Relaxed surfaces of YCuIn (P-62m)

Miller indices refer to the conventional cell with roughly a = 7.5 Å, c = 4.0 Å. A slab's termination, or an adsorbate's site, needn't be the most stable one. Unless it was free, the lattice is the bulk crystal's, which may come from another functional.

A (11-21) slab (9 Cu, 9 In and 9 Y atoms), relaxed in RPBE with the first 15 atoms held:
27
Lattice="8.5734 0 0 -1.5367 8.4346 0 0 0 22.1592" pbc="T T F"
Cu 7.86 2.724 6.633
Cu 1.271 8.221 6.633
Y 5.055 1.842 6.812
Y 0.906 5.304 6.812
In 6.248 5.017 6.998
In 3.816 7.047 6.998
Y 6.9 8.27 7.344
In 1.932 2.316 7.472
Cu 3.668 4.396 7.726
Cu 6.12 0.485 9.144
Cu -0.62 6.108 9.144
Y 7.652 3.096 9.394
Y 1.674 8.083 9.394
In 4.475 2.734 9.846
In 1.888 4.893 9.846
Y 5.022 6.02 9.972
Cu 1.835 2.2 10.375
In 0.077 0.092 10.496
Cu 6.186 4.009 11.876
Cu 2.835 6.805 11.876
Y 5.878 0.939 12.141
Y -0.13 5.951 12.141
Y 3.255 3.902 12.575
In 2.694 0.613 12.698
In 0.12 2.76 12.698
Cu 0.03 0.037 13.212
In 5.343 6.404 13.185

A (11-21) slab with N added as an adsorbate (9 Cu, 9 In, 1 N and 9 Y atoms), relaxed in RPBE with the first 14 atoms held:
28
Lattice="8.5734 0 0 -1.5367 8.4346 0 0 0 22.1592" pbc="T T F"
In 5.332 6.391 6.439
Cu 0.016 0.019 6.454
In 2.686 0.576 6.91
In 0.085 2.746 6.91
Y 3.244 3.889 7.063
Y 5.861 0.927 7.51
Y -0.139 5.932 7.51
Cu 6.174 3.992 7.77
Cu 2.82 6.79 7.77
Cu 1.833 2.198 9.144
In 0.054 0.065 9.176
Y 5.044 6.046 9.644
In 4.475 2.734 9.813
In 1.888 4.893 9.813
Y 7.698 3.109 10.216
Y 1.614 8.095 10.335
Cu 6.14 0.501 10.512
Cu -0.623 6.101 10.487
Cu 3.722 4.504 11.92
N 0.352 7.277 12.058
In 2.046 2.424 12.259
Y 7.045 8.324 12.339
In 6.3 5.035 12.613
In 3.951 7.15 12.723
Y 5.181 1.974 12.864
Y 1.046 5.468 12.93
Cu 7.991 2.861 12.996
Cu 3.113 0.052 13.179

A (11-21) slab with N added as an adsorbate (9 Cu, 9 In, 1 N and 9 Y atoms), relaxed in RPBE with the first 15 atoms held:
28
Lattice="8.5734 0 0 -1.5367 8.4346 0 0 0 22.1592" pbc="T T F"
Cu 7.86 2.724 6.633
Cu 1.271 8.221 6.633
Y 5.055 1.842 6.812
Y 0.906 5.304 6.812
In 6.248 5.017 6.998
In 3.816 7.047 6.998
Y 6.9 8.27 7.344
In 1.932 2.316 7.472
Cu 3.668 4.396 7.726
Cu 6.12 0.485 9.144
Cu -0.62 6.108 9.144
Y 7.652 3.096 9.394
Y 1.674 8.083 9.394
In 4.475 2.734 9.846
In 1.888 4.893 9.846
Y 5.019 6.022 9.942
Cu 1.838 2.169 10.37
In 0.009 0.115 10.508
Cu 6.263 4.082 11.8
Cu 2.873 6.795 11.839
Y -0.104 5.958 12.118
Y 5.812 1.043 12.393
In 0.151 2.723 12.619
Y 3.329 3.667 12.745
In 2.697 0.335 13.02
In 5.368 6.42 13.128
Cu 0.062 0.019 13.262
N 4.16 1.88 13.441

A (11-21) slab (9 Cu, 9 In and 9 Y atoms), relaxed in RPBE with the first 14 atoms held:
27
Lattice="8.5734 0 0 -1.5367 8.4346 0 0 0 22.1592" pbc="T T F"
In 5.332 6.391 6.439
Cu 0.016 0.019 6.454
In 2.686 0.576 6.91
In 0.085 2.746 6.91
Y 3.244 3.889 7.063
Y 5.861 0.927 7.51
Y -0.139 5.932 7.51
Cu 6.174 3.992 7.77
Cu 2.82 6.79 7.77
Cu 1.833 2.198 9.144
In 0.054 0.065 9.176
Y 5.044 6.046 9.644
In 4.475 2.734 9.813
In 1.888 4.893 9.813
Y 7.673 3.103 10.23
Y 1.678 8.104 10.229
Cu 6.145 0.499 10.524
Cu -0.612 6.135 10.525
Cu 3.68 4.412 11.935
In 1.949 2.335 12.186
Y 6.915 8.29 12.329
In 6.268 5.03 12.639
In 3.826 7.069 12.641
Y 5.066 1.86 12.841
Y 0.92 5.318 12.843
Cu 7.869 2.747 13.003
Cu 1.29 8.232 13.001
